Relaxed structures: amorphous SiO2/HfO2 with an oxide layer of 50% Dy and 50% Zr

Each slab has the added oxide between SiO2 below and HfO2 above. Learned potentials melted, quenched and relaxed it. DFT then relaxed only its middle, for up to 12 steps.

A slab (Dy4Hf24O110Si24Zr4), relaxed in r2SCAN:
166
Lattice="10.5 0 0 0 10.5 0 0 0 29" pbc="T T F"
O 0.204 5.249 5.095
O 2.096 7.242 5.229
O 9.776 2.42 5.35
O 7.37 8.236 5.434
O 7.091 1.838 5.496
O 10 7.893 5.451
O 4.869 7.239 5.565
O 8.949 10.359 5.559
Si 0.604 6.722 5.716
Si 10.411 3.842 5.932
Si 8.625 1.405 5.982
Si 8.78 8.806 6.032
O 4.255 3.054 6.101
Si 3.409 7.758 6.073
O 3.461 9.398 6.098
Si 6.324 7.329 6.286
Si 5.748 2.313 6.383
O 1.421 3.504 6.515
O 7.015 5.874 6.476
O 9.135 4.276 6.845
O 5.224 0.851 6.904
Si 2.862 2.906 7.022
Si 3.783 0.12 7.129
O 2.651 1.291 7.091
O 6.499 3.457 7.255
Si 7.624 4.631 7.299
O 0.657 6.54 7.333
O 8.755 1.414 7.625
O 3.221 7.095 7.552
O 6.136 8.044 7.75
O 8.639 8.682 7.681
Si 1.826 6.92 8.375
O 3.176 3.6 8.48
Si 7.291 8.768 8.64
O 3.758 9.966 8.59
O 7.843 4.937 8.863
O 7.026 10.352 8.888
Si 8.105 1.091 9.066
O 1.582 8.351 9.093
O 0.856 2.96 9.412
O 1.804 5.654 9.386
Si 2.096 4.062 9.623
Si 2.507 9.603 9.558
O 1.578 0.408 9.688
O 7.108 2.168 9.688
O 9.481 1.009 9.989
O 7.359 7.946 9.976
Si 0.521 1.546 10.158
Si 7.908 4.755 10.507
O 9.219 4.004 11.031
O 3.118 9.196 11.005
O 2.644 3.884 11.106
O 6.55 4.104 11.126
Si 6.496 2.444 11.199
O 5.002 1.933 11.475
Si 7.842 7.749 11.463
O 8.02 6.12 11.605
O 9.335 8.398 11.616
O 0.819 1.728 11.763
O 7.57 1.843 12.237
Dy 3.085 2.205 12.236
O 2.318 6.842 12.286
Si 2.659 8.409 12.337
O 6.763 8.253 12.54
Dy 9.48 2.677 12.624
O 1.232 9.116 12.849
Si 10.221 8.533 12.967
O 3.787 8.757 13.456
O 10.309 7.052 13.644
Zr 1.704 5.649 13.811
O 2.542 3.707 13.863
O 9.33 9.531 13.864
O 10.311 4.497 14.018
Zr 8.606 5.766 13.992
O 7.835 3.857 14.091
Zr 5.692 8.282 14.255
O 8.74 1.368 14.715
O 6.764 9.987 14.732
O 6.903 6.784 14.792
O 3.405 1.452 14.853
O 3.213 6.582 14.89
Si 8.334 10.243 14.877
Si 7.746 2.677 15.183
Si 2.552 2.785 15.217
O 6.282 2.207 15.522
O 0.939 2.565 15.627
Dy 2.612 8.66 15.62
O 1.271 5.686 15.844
O 1.026 10.043 15.837
O 8.992 5.875 15.923
O 4.637 9.345 15.876
Zr 5.041 0.778 16.208
O 3.25 3.579 16.424
Hf 10.361 4.474 16.441
O 8.806 9.937 16.397
Hf 0.011 0.948 16.535
O 8.665 3.121 16.463
O 5.009 6.404 16.889
Hf 3.221 5.738 16.951
Dy 7.105 6.16 17.124
O 2.424 7.596 17.594
O 3.927 1.171 17.793
O 6.417 0.708 17.938
O 1.226 4.174 17.963
O 1.201 1.292 18.089
O 6.564 4.246 18.095
O 7.059 8.102 18.134
O 9.108 1.224 18.159
O 9.288 4.788 18.373
Hf 7.987 9.879 18.387
Hf 2.803 2.773 18.491
Hf 8.159 3.015 18.646
O 3.712 4.614 18.634
O 4.24 9.458 19.518
Hf 5.18 0.755 19.618
Hf 2.46 8.007 19.567
O 9.503 9.718 19.575
Hf 5.39 4.415 19.725
Hf 5.706 7.95 19.746
Hf 0.124 0.836 19.778
Hf 0.323 4.496 19.75
O 4.071 6.872 19.768
O 4.276 2.555 19.896
O 9.598 2.808 20.026
O 6.795 2.743 20.144
O 6.614 6.136 20.133
O 1.396 6.279 20.122
O 6.757 9.839 20.148
O 1.609 2.857 20.181
O 1.609 9.82 20.179
O 0.313 1.004 21.837
O 5.562 1.003 21.838
O 0.312 4.502 21.834
O 5.562 4.503 21.839
O 0.311 8.009 21.836
O 5.562 8.002 21.835
O 2.841 1.007 22.031
O 8.091 1.001 22.036
O 2.84 4.506 22.033
O 8.089 4.5 22.033
O 2.84 8.008 22.028
O 8.09 8.004 22.034
Hf 1.726 2.756 22.319
Hf 6.975 2.75 22.323
Hf 1.726 6.258 22.316
Hf 6.976 6.252 22.321
Hf 1.723 9.758 22.317
Hf 6.975 9.753 22.322
Hf 4.309 1.004 23.422
Hf 9.563 1.002 23.424
Hf 4.312 4.505 23.424
Hf 9.563 4.502 23.42
Hf 4.31 8.006 23.419
Hf 9.562 8.005 23.422
O 0.357 2.756 23.792
O 3.164 2.757 23.848
O 5.606 2.753 23.796
O 8.416 2.753 23.85
O 0.358 6.257 23.789
O 3.166 6.258 23.843
O 5.608 6.257 23.796
O 8.418 6.252 23.845
O 0.354 9.758 23.792
O 3.159 9.757 23.847
O 5.601 9.753 23.79
O 8.411 9.753 23.855

A slab (Dy4Hf24O110Si24Zr4), relaxed in r2SCAN:
166
Lattice="10.5 0 0 0 10.5 0 0 0 29" pbc="T T F"
O 7.592 0.254 5.18
O 5.003 0.852 5.17
O 8.409 8.034 5.185
O 10.147 10.115 5.406
O 2.281 0.068 5.456
O 4.732 4.597 5.62
O 7.334 5.437 5.557
O 6.743 2.852 5.725
Si 8.635 9.6 5.707
Si 6.46 1.243 5.84
O 3.147 2.494 5.923
O 2.041 4.934 5.893
Si 3.574 0.929 5.968
O 9.927 5.965 5.99
Si 8.407 6.592 6.016
Si 6.264 4.363 6.175
Si 3.355 4.049 6.308
Si 0.918 10.482 6.354
Si 0.693 5.272 6.761
O 0.814 1.424 7.077
O 8.428 9.501 7.317
O 3.861 0.274 7.444
O 6.341 0.931 7.433
O 0.218 3.897 7.426
O 7.872 6.981 7.508
O 5.873 8.886 7.623
O 0.94 9.397 7.558
O 6.105 4.55 7.807
O 3.555 4.084 7.934
O 1.153 6.205 7.989
Si 7.405 8.448 8.012
Si 5.293 10.36 8.085
Si 0.314 2.493 8.167
O 9.287 2.164 8.56
Si 4.897 4.13 8.847
Si 0.484 9.43 9.135
O 1.321 2.443 9.438
Si 0.718 6.468 9.504
O 5.26 2.727 9.57
O 0.046 7.925 9.555
O 7.525 8.473 9.625
O 9.726 10.377 9.612
O 5.177 10.366 9.671
Si 9.057 1.333 9.933
O 1.818 9.873 9.916
O 4.87 5.218 10.04
O 10.259 5.322 10.241
O 7.524 1.564 10.372
O 1.906 6.198 10.63
Si 6.196 2.37 10.845
Si 1.019 2.24 11.023
O 9.925 1.987 11.142
Si 7.285 8.12 11.188
O 6.79 6.562 11.261
Si 5.094 10.29 11.283
Si 5.706 5.375 11.421
Si 0.888 5.189 11.465
Si 2.092 10.006 11.528
O 6.447 3.824 11.668
O 1.838 1.119 11.807
O 5.431 1.31 11.804
O 1.396 3.646 11.764
O 6.186 9.205 11.801
O 3.676 9.804 11.796
O 8.479 8.447 12.2
O 1.219 8.989 12.324
O 4.725 5.714 12.623
O 0.446 5.626 12.917
Dy 10.335 7.756 13.351
O 8.061 1.114 13.765
Dy 7.484 3.516 14.011
Zr 7.781 9.674 14.005
O 9.656 3.062 14.058
Zr 1.036 3.754 14.242
O 2.854 4.655 14.211
Si 4.216 5.518 14.181
O 8.066 5.54 14.334
O 9.919 9.838 14.432
O 5.358 4.59 14.853
O 3.835 6.929 14.908
O 8.546 7.894 14.891
O 6.013 9.743 14.861
Zr 9.711 1.234 15.15
O 1.251 1.99 15.259
O 0.806 7.619 15.262
Si 7.752 6.484 15.642
O 6.511 2.438 15.661
O 0.612 4.766 15.847
O 6.296 7.185 15.861
O 4.092 0.009 16.089
Hf 4.811 8.45 16.057
O 8.086 0.024 16.221
Zr 10.002 8.503 16.439
Hf 6.003 0.677 16.524
Dy 2.159 6.442 16.533
O 7.355 5.055 16.677
Hf 5.695 3.974 16.791
Dy 2.247 0.62 16.964
O 9.438 2.283 16.951
O 8.696 6.941 17.047
O 0.094 10.432 16.956
O 3.327 8.135 17.43
Hf 0.31 3.694 17.492
O 4.268 5.277 17.485
O 4.792 2.174 17.678
O 5.817 9.355 17.66
O 0.821 7.886 17.875
O 1.62 2.321 18.138
Hf 8.901 0.574 18.153
O 1.588 5.181 18.244
O 7.097 1.419 18.399
O 9.436 4.58 18.588
Hf 7.928 5.861 18.62
O 6.387 4.265 18.902
O 8.171 9.373 18.89
O 2.198 10.483 19.201
O 6.321 6.958 19.334
Hf 2.277 8.439 19.276
Hf 4.723 5.51 19.378
Hf 5.579 2.113 19.516
Hf 6.385 9.009 19.517
O 9.971 0.711 19.838
Hf 0.42 5.649 19.804
O 5.171 0.202 20.037
Hf 1.193 1.713 19.992
O 9.173 6.753 19.958
O 3.886 7.264 19.989
O 4.19 3.621 20.059
O 0.533 3.588 20.215
O 1.231 7.284 20.411
O 2.588 1.927 21.642
O 2.585 5.431 21.646
O 2.584 8.922 21.642
O 7.837 1.93 21.653
O 7.833 5.433 21.659
O 7.831 8.926 21.655
O 5.117 1.926 21.843
O 10.364 1.928 21.847
O 5.115 5.426 21.84
O 10.362 5.428 21.847
O 5.113 8.924 21.848
O 10.36 8.924 21.851
Hf 4.003 0.175 22.125
Hf 9.252 0.176 22.137
Hf 4.002 3.676 22.125
Hf 9.249 3.677 22.14
Hf 3.998 7.174 22.128
Hf 9.246 7.176 22.141
Hf 1.342 1.924 23.23
Hf 6.587 1.925 23.237
Hf 1.336 5.425 23.233
Hf 6.581 5.425 23.24
Hf 1.34 8.922 23.232
Hf 6.585 8.924 23.24
O 2.635 0.172 23.596
O 7.882 0.177 23.608
O 2.635 3.671 23.599
O 7.881 3.673 23.614
O 2.635 7.178 23.606
O 7.881 7.18 23.62
O 0.195 0.176 23.659
O 5.44 0.177 23.659
O 0.194 3.678 23.661
O 5.438 3.678 23.657
O 0.192 7.173 23.664
O 5.438 7.172 23.659

A slab (Dy4Hf24O110Si24Zr4), relaxed in r2SCAN:
166
Lattice="10.5 0 0 0 10.5 0 0 0 29" pbc="T T F"
O 1.678 7.81 5.16
O 2.26 10.498 5.393
O 1.025 2.388 5.602
O 9.948 6.637 5.625
O 1.518 5.007 5.658
O 4.038 8.484 5.812
O 7.526 5.428 5.931
Si 1.042 6.544 5.941
Si 2.509 8.99 5.918
Si 2.102 1.363 6.268
O 3.497 2.172 6.258
O 5.747 3.474 6.332
O 5.216 6.1 6.293
O 5.687 0.768 6.418
Si 0.705 3.779 6.377
O 9.637 4.157 6.351
Si 9.001 5.64 6.479
Si 6.244 4.941 6.778
Si 4.938 7.596 6.82
Si 4.978 2.168 6.872
O 6.199 8.6 7.092
O 1.365 6.654 7.54
O 2.074 9.091 7.47
Si 6.011 10.142 7.559
O 1.629 1.094 7.816
O 0.963 3.523 7.979
O 8.922 6.267 7.971
O 7.383 0.137 8.227
O 4.189 7.248 8.188
O 9.574 1.588 8.276
O 6.573 4.87 8.385
O 4.911 2.234 8.515
Si 1.471 7.997 8.466
Si 0.591 2.062 8.62
O 4.709 10.22 8.585
O 10.448 8.305 8.893
Si 8.236 1.189 9.095
Si 9.288 7.243 9.222
O 7.375 2.501 9.327
Si 4.554 1.017 9.541
Si 7.053 4.026 9.708
Si 3.957 7.536 9.812
O 2.358 7.788 9.796
O 8.085 8.175 9.833
O 0.738 1.826 10.187
O 3.142 1.02 10.299
O 8.597 0.302 10.427
O 8.392 4.518 10.421
O 9.972 6.442 10.42
O 4.379 6.203 10.602
O 5.613 0.733 10.731
O 4.628 8.722 10.723
O 5.885 4.069 10.817
Si 8.271 9.315 11.005
Si 1.736 0.906 11.054
O 1.298 9.871 11.314
Si 9.487 5.241 11.377
Si 4.688 4.893 11.479
O 3.38 3.979 11.577
O 0.324 4.352 11.593
Si 5.412 9.849 11.602
O 6.91 9.306 11.899
O 9.425 8.888 12.062
Si 0.546 8.928 12.437
O 1.676 1.69 12.483
Zr 1.788 3.868 12.752
O 8.85 5.725 12.76
O 0.846 7.44 12.884
O 5.112 5.323 13.041
O 4.718 10.316 12.989
O 8.913 1.25 13.485
O 6.416 2.512 13.762
O 0.566 9.778 13.83
Zr 0.338 1.215 14.048
O 2.655 5.303 14.057
O 0.265 3.388 14.156
Si 4.112 6.053 14.158
Dy 9.569 7.075 14.193
O 3.123 2.636 14.335
O 4.415 7.589 14.326
Zr 4.695 1.332 14.357
Si 7.621 1.556 14.353
O 6.813 0.286 14.899
Dy 6.493 4.185 15.3
O 7.738 7.703 15.4
Dy 5.812 8.864 15.39
O 8.491 5.126 15.502
O 4.577 5.328 15.609
O 8.092 2.439 15.701
O 4.28 0.098 15.797
O 0.62 1.472 15.927
Hf 3.08 3.854 15.936
Zr 9.935 3.736 15.97
O 5.014 2.646 16.205
O 1.204 4.677 16.284
O 10.163 7.173 16.532
Hf 8.146 6.658 17.066
O 2.672 2.414 17.442
O 5.961 7.784 17.368
O 6.45 5.138 17.546
Dy 8.107 1.07 17.623
O 2.826 7.446 17.647
O 6.19 10.469 17.64
Hf 4.371 1.022 17.682
O 9.887 2.56 17.699
Hf 1.052 6.263 17.737
O 9.876 10.324 17.717
O 3.115 4.946 17.763
O 9.621 5.141 17.794
O 2.661 10.366 17.814
Hf 1.001 1.14 17.961
Hf 4.572 6.428 18.045
O 8.17 7.901 18.709
O 4.699 2.638 19.043
O 7.816 2.631 19.068
O 0.836 7.816 19.127
Hf 6.248 9.081 19.136
Hf 2.708 8.912 19.195
Hf 2.825 3.626 19.265
Hf 9.697 3.823 19.288
Hf 6.362 3.955 19.27
Hf 9.747 9.076 19.26
O 1.109 2.534 19.483
O 4.553 7.846 19.488
O 1.081 5.09 19.552
O 4.523 10.362 19.582
O 4.626 5.173 19.721
O 1.016 10.316 19.721
O 7.986 10.289 19.68
O 8.035 5.065 19.812
O 2.788 9.198 21.343
O 6.285 9.201 21.343
O 9.788 9.204 21.341
O 2.786 3.948 21.354
O 6.288 3.948 21.355
O 9.788 3.95 21.357
O 2.787 1.224 21.538
O 6.287 1.225 21.541
O 9.787 1.229 21.539
O 2.788 6.472 21.549
O 6.288 6.473 21.547
O 9.788 6.475 21.537
Hf 1.036 0.11 21.825
Hf 4.536 0.108 21.823
Hf 8.037 0.111 21.824
Hf 1.037 5.358 21.838
Hf 4.537 5.358 21.839
Hf 8.038 5.357 21.839
Hf 2.787 2.69 22.933
Hf 6.287 2.69 22.935
Hf 9.788 2.691 22.937
Hf 2.788 7.947 22.93
Hf 6.288 7.947 22.93
Hf 9.788 7.945 22.924
O 1.038 3.984 23.31
O 4.536 3.984 23.308
O 8.036 3.983 23.311
O 1.036 9.236 23.296
O 4.535 9.237 23.297
O 8.034 9.236 23.293
O 1.037 1.541 23.356
O 4.536 1.542 23.354
O 8.037 1.541 23.358
O 1.033 6.796 23.359
O 4.538 6.797 23.362
O 8.041 6.798 23.359

A slab (Dy4Hf24O110Si24Zr4), relaxed in r2SCAN:
166
Lattice="10.5 0 0 0 10.5 0 0 0 29" pbc="T T F"
O 0.426 2.668 5.097
O 3.056 2.138 5.219
O 5.72 2.302 5.162
O 8.345 2.953 5.249
O 6.562 4.777 5.727
Si 6.883 3.196 5.857
Si 4.426 1.811 6.01
Si 9.728 3.36 5.957
Si 1.737 2.535 6.053
O 10.031 4.957 6.082
O 4.343 6.039 6.052
O 3.531 8.483 6.13
O 1.696 6.511 6.231
O 4.562 0.267 6.386
Si 3.181 6.99 6.632
O 1.871 3.975 6.821
Si 5.746 5.693 6.776
Si 0.891 5.282 6.922
O 1.403 1.349 7.129
O 6.633 6.939 7.264
Si 4.098 9.515 7.253
O 4.299 2.592 7.433
O 6.863 2.815 7.452
O 9.836 2.84 7.512
O 9.449 0.381 7.986
Si 0.095 1.511 8.084
O 5.412 4.876 8.138
O 5.341 8.984 8.142
Si 5.512 3.273 8.252
O 3.284 7.019 8.266
O 7.892 8.933 8.314
O 2.936 9.624 8.404
O 0.522 5.616 8.461
Si 6.588 8.017 8.468
Si 8.508 10.186 9.108
Si 2.844 8.252 9.249
O 0.64 1.65 9.557
O 1.331 7.925 9.642
O 7.392 0.717 9.742
O 5.552 2.697 9.742
Si 0.673 6.44 9.876
O 6.513 7.214 9.884
O 9.307 9.537 10.338
O 9.745 6.884 10.504
O 3.86 8.394 10.484
Si 6.523 1.761 10.625
O 2.731 0.574 10.958
Si 1.319 1.462 10.975
O 1.583 5.733 11.018
Si 9.384 8.242 11.319
O 1.793 2.906 11.473
Si 6.772 6.875 11.471
O 5.49 0.901 11.606
O 7.414 2.687 11.565
O 6.991 5.311 11.848
O 0.225 0.813 11.926
O 7.915 7.938 11.941
Si 3.903 0.686 12.06
O 9.456 4.399 12.137
Si 4.095 8.198 12.054
O 5.5 7.465 12.315
Si 7.926 4.017 12.37
O 10.397 8.732 12.487
Si 2.128 5.912 12.563
O 2.921 7.319 12.638
O 4.151 9.704 12.768
O 3.047 4.594 12.916
Si 2.364 3.116 12.98
O 3.515 1.878 13.102
Si 10.225 10.282 13.07
O 8.682 0.013 13.413
O 1.03 6.055 13.705
Dy 6.622 10.333 13.728
O 1.119 2.965 13.999
O 7.98 3.599 13.971
Zr 9.93 4.88 14.093
O 8.869 6.434 14.25
O 0.847 10.406 14.233
O 6.331 1.405 15.093
O 6.264 8.835 15.183
O 3.169 7.342 15.352
Dy 1.361 8.533 15.466
Zr 1.328 1.486 15.594
O 2.999 2.659 15.702
Dy 8.087 7.573 15.821
Hf 8.162 2.752 15.941
O 9.775 1.508 15.951
O 9.61 4.279 16.034
O 2.651 10.347 16.023
Zr 4.845 2.382 16.147
Zr 4.82 7.684 16.146
O 9.817 8.819 16.05
O 6.228 6.297 16.161
O 6.322 3.709 16.267
O 7.706 1.171 17.632
O 1.181 1.064 17.703
O 4.686 1.067 17.735
O 8.247 6.263 17.72
Dy 9.674 10.307 17.672
Hf 6.36 5.13 17.819
O 1.087 6.229 17.767
O 4.354 6.304 17.82
O 1.323 8.909 17.794
O 4.637 8.974 17.829
O 4.389 3.727 17.865
O 8.132 3.715 17.92
O 7.767 8.947 17.865
O 1.126 3.716 17.965
Hf 9.9 4.967 18.111
Hf 2.795 10.311 18.103
Hf 2.732 5.059 18.313
Hf 6.3 10.313 18.328
O 9.74 1.303 19.444
Hf 1.001 2.33 19.413
Hf 8.028 2.389 19.444
O 6.322 6.553 19.417
Hf 8.129 7.613 19.403
Hf 1.014 7.662 19.375
Hf 4.571 2.464 19.482
Hf 4.53 7.616 19.478
O 2.842 1.287 19.564
O 9.84 6.458 19.607
O 2.755 6.5 19.743
O 9.803 8.985 19.749
O 6.283 1.227 19.77
O 6.266 3.801 19.788
O 2.882 9.059 19.833
O 2.844 3.814 19.922
O 9.815 3.798 19.857
O 6.231 9.049 19.92
O 8.061 2.65 21.54
O 1.051 2.652 21.539
O 4.553 2.652 21.536
O 1.051 7.903 21.529
O 4.552 7.904 21.529
O 8.056 7.899 21.531
O 1.049 5.177 21.731
O 4.551 5.176 21.733
O 8.053 5.176 21.732
O 1.051 10.43 21.723
O 4.555 10.43 21.725
O 8.054 10.427 21.721
Hf 2.799 4.063 22.022
Hf 6.301 4.064 22.023
Hf 9.801 4.059 22.026
Hf 2.801 9.316 22.009
Hf 6.303 9.313 22.013
Hf 9.802 9.31 22.009
Hf 1.051 1.395 23.119
Hf 4.554 1.399 23.118
Hf 8.055 1.392 23.119
Hf 8.052 6.649 23.118
Hf 1.05 6.651 23.115
Hf 4.549 6.652 23.116
O 2.802 0.248 23.538
O 6.306 0.248 23.541
O 9.8 0.243 23.539
O 2.803 2.689 23.493
O 6.301 2.69 23.493
O 9.802 2.687 23.501
O 2.799 5.502 23.546
O 6.301 5.504 23.545
O 9.799 5.5 23.549
O 2.798 7.943 23.482
O 6.298 7.944 23.488
O 9.802 7.942 23.487

A slab (Dy4Hf24O110Si24Zr4), relaxed in r2SCAN:
166
Lattice="10.5 0 0 0 10.5 0 0 0 29" pbc="T T F"
O 8.34 2.939 5.064
O 9.342 5.638 5.303
O 2.795 9.296 5.494
O 0.24 7.899 5.628
O 4.373 0.968 5.652
O 0.444 3.66 5.662
Si 9.357 4.074 5.75
O 2.63 5.498 5.769
O 7.881 7.636 6.024
O 5.598 9.187 6.074
O 5.832 3.13 6.192
Si 9.432 7.019 6.171
Si 4.148 9.952 6.199
O 2.979 3.093 6.269
Si 1.805 4.212 6.394
O 5.072 6.774 6.362
Si 1.552 8.604 6.367
Si 4.413 2.364 6.5
Si 7.42 2.819 6.472
Si 6.339 7.835 6.638
Si 3.541 6.37 6.817
O 8.438 3.956 7.148
O 2.469 7.542 7.231
O 0.802 9.751 7.231
O 7.462 1.465 7.405
O 9.897 6.681 7.711
O 3.784 10.035 7.792
O 1.189 4.68 7.851
O 4.423 2.023 8.089
O 3.766 5.393 8.091
O 6.7 7.83 8.216
Si 0.62 0.262 8.47
O 9.77 1.144 8.456
O 1.883 1.278 8.47
Si 3.447 0.871 8.653
Si 0.252 5.694 8.712
Si 8.202 1.289 8.86
O 7.727 10.23 9.195
O 9.635 4.862 9.536
Si 2.954 5.408 9.561
O 1.5 6.221 9.625
Si 7.158 8.754 9.553
O 2.879 3.845 10.011
O 0.685 10.105 9.969
O 7.935 2.249 10.091
O 3.642 1.123 10.232
O 8.279 7.979 10.48
O 5.853 9.006 10.503
O 3.766 6.25 10.706
Si 2.906 2.47 10.864
Si 9.015 4.851 11.042
O 1.375 1.983 11.144
Si 0.653 0.541 11.318
O 7.438 5.007 11.331
Si 8.606 2.13 11.586
O 9.597 0.858 11.687
O 9.816 6.109 11.688
O 9.459 3.477 11.812
Si 9.011 7.497 11.869
Si 5.539 9.157 12.091
O 3.678 2.701 12.248
Si 3.572 6.807 12.227
O 10.136 8.52 12.409
O 4.997 7.623 12.539
O 2.244 7.69 12.465
O 4.377 10.193 12.472
O 1.471 10.279 12.499
O 7.349 1.994 12.587
O 7.917 7.13 13.04
O 6.815 9.507 13.008
Dy 6.335 5.49 13.09
Si 1.125 8.758 13.066
O 3.801 5.54 13.23
Zr 3.928 1.258 13.591
Si 7.099 2.123 14.183
O 6.929 3.721 14.511
O 5.7 1.354 14.591
Zr 7.305 8.387 14.616
O 1.079 8.799 14.633
O 3.078 2.976 14.879
O 8.25 1.318 14.966
Zr 2.917 5.068 15.129
O 6.524 6.546 15.174
O 3.337 0.436 15.32
O 3.087 7.063 15.499
O 8.738 8.71 15.847
O 5.715 9.05 15.827
O 0.585 1.706 16.119
O 4.579 5.044 16.154
O 1.286 4.784 16.351
Hf 4.878 7.19 16.45
Hf 2.43 2.011 16.489
Hf 5.076 0.359 16.643
Zr 9.273 1.175 16.642
Dy 1.833 8.767 16.622
Dy 6.695 4.494 16.654
O 5.466 2.328 17.184
O 8.43 2.878 17.346
O 0.372 7.313 17.506
O 3.197 0.363 17.591
O 0.036 10.017 17.589
O 3.692 8.169 17.703
O 8.555 6.159 17.756
Hf 9.103 8.342 17.776
O 8.109 10.411 17.821
Hf 0.17 5.313 17.906
O 3.071 3.066 18.124
O 5.708 6.316 18.108
O 5.497 10.252 18.524
O 0.107 3.32 18.752
O 6.798 4.234 18.978
O 7.375 8.201 19.042
Hf 5.142 2.941 19.124
O 1.58 5.346 19.272
O 1.895 8.954 19.325
Hf 8.543 3.055 19.409
Hf 7.382 6.239 19.424
Dy 3.379 6.675 19.374
Hf 3.567 10.094 19.45
Hf 0.407 10.22 19.571
Hf 7.268 10.31 19.572
O 6.822 1.79 19.656
Hf 1.918 3.265 19.702
O 1.649 1.256 19.765
O 9.602 8.703 19.929
O 9.319 1.188 19.995
O 4.162 4.616 20.009
O 9.078 4.985 19.995
O 4.199 1.477 20.104
O 4.414 8.414 20.172
O 8.098 3.151 21.644
O 8.098 6.65 21.644
O 8.097 10.152 21.645
O 2.846 3.151 21.654
O 2.847 6.65 21.655
O 2.846 10.152 21.655
O 0.124 3.148 21.845
O 5.372 3.146 21.85
O 0.125 6.648 21.843
O 5.372 6.645 21.848
O 0.123 10.146 21.846
O 5.372 10.146 21.85
Hf 4.259 1.397 22.142
Hf 9.511 1.397 22.13
Hf 4.259 4.896 22.141
Hf 9.511 4.897 22.129
Hf 4.26 8.396 22.14
Hf 9.511 8.396 22.129
Hf 1.594 3.146 23.237
Hf 6.848 3.145 23.231
Hf 1.593 6.646 23.237
Hf 6.848 6.645 23.23
Hf 1.594 10.145 23.237
Hf 6.848 10.145 23.232
O 2.888 1.4 23.614
O 8.141 1.399 23.602
O 2.888 4.897 23.613
O 8.141 4.898 23.6
O 2.889 8.399 23.611
O 8.14 8.398 23.599
O 0.447 1.396 23.657
O 5.701 1.395 23.663
O 0.447 4.898 23.659
O 5.701 4.896 23.662
O 0.446 8.395 23.659
O 5.7 8.395 23.662
